Relaxed structures: bilayer VPS4

The layers stand free in vacuum.

One layer alone (2 P, 8 S and 2 V atoms), relaxed in r2SCAN+rVV10:
12
Lattice="6.5993 -0.0728 0 -4.1866 6.1067 0 0 0 25.92" pbc="T T F"
S 4.404 0.911 14.186
S 2.468 3.697 14.185
S 1.097 0.725 14.857
P 2.811 1.908 15.018
S -0.751 3.99 15.231
V -0.945 1.638 16.033
V -2.928 4.73 16.128
S 3.478 2.305 16.931
P -0.085 4.387 17.144
S 1.629 5.57 17.305
S 0.258 2.598 17.977
S -1.678 5.384 17.976
